Relaxed surfaces of MgAl2S4 (P-3m1)

Miller indices refer to the conventional cell with roughly a = 3.7 Å, c = 12.3 Å. A slab's termination, or an adsorbate's site, needn't be the most stable one. Unless it was free, the lattice is the bulk crystal's, which may come from another functional.

A (0001) slab (2 Al, 1 Mg and 4 S atoms), relaxed in r2SCAN+rVV10:
7
Lattice="3.6867 0 0 -1.8434 3.1928 0 0 0 23.2791" pbc="T T F"
S 1.843 1.064 7.156
Al 0 2.129 8.109
S 0 2.129 10.263
Mg 0 0 11.64
S 1.843 1.064 13.016
Al 1.843 1.064 15.17
S 0 2.129 16.123
